Relaxed crystal structures

Al2O3 (C2/m), relaxed in r2SCAN0:
{"group": "C2/m", "cell": {"a": 11.729, "b": 2.891, "c": 5.586, "beta": 104.09}, "sites": [["Al", "4i", 0.0905, 0, 0.2957], ["Al", "4i", 0.3419, 0, 0.1826], ["O", "4i", 0.1607, 0, 0.609], ["O", "4i", 0.1734, 0, 0.0669], ["O", "4i", 0.4951, 0, 0.7572]]}

Al2O3 (R-3c), relaxed in r2SCAN0:
{"group": "R-3c", "cell": {"a": 4.726, "c": 12.909}, "sites": [["Al", "12c", 0, 0, 0.3518], ["O", "18e", 0.3064, 0, 0.25]]}

LiAlO2 (I41/amd), relaxed in r2SCAN0:
{"group": "I4_1/amd", "origin": 1, "cell": {"a": 3.838, "c": 8.236}, "sites": [["Al", "4a", 0, 0, 0], ["Li", "4b", 0, 0, 0.5], ["O", "8e", 0, 0, 0.2266]]}

NaAlO2 (R-3m), relaxed in r2SCAN0:
{"group": "R-3m", "cell": {"a": 2.844, "c": 15.744}, "sites": [["Na", "3a", 0, 0, 0], ["Al", "3b", 0, 0, 0.5], ["O", "6c", 0, 0, 0.2298]]}

Be2Al2O5 (C2/m), relaxed in r2SCAN0:
{"group": "C2/m", "cell": {"a": 9.091, "b": 2.744, "c": 6.557, "beta": 121.91}, "sites": [["Al", "4i", 0.5859, 0, 0.8825], ["Be", "4i", 0.1887, 0, 0.5684], ["O", "2a", 0, 0, 0], ["O", "4i", 0.3814, 0, 0.5875], ["O", "4i", 0.8101, 0, 0.1884]]}

BeO (P42/mnm), relaxed in r2SCAN0:
{"group": "P4_2/mnm", "cell": {"a": 4.577, "c": 2.669}, "sites": [["Be", "4g", 0.3268, 0.6732, 0], ["O", "4f", 0.3111, 0.3111, 0]]}

LiAlO2 (P63mc), relaxed in r2SCAN0:
{"group": "P6_3mc", "cell": {"a": 2.766, "c": 9.573}, "sites": [["Al", "2b", "1/3", "2/3", 0.5], ["Li", "2b", "1/3", "2/3", 0.2419], ["O", "2a", 0, 0, 0.1072], ["O", "2b", "1/3", "2/3", 0.8946]]}
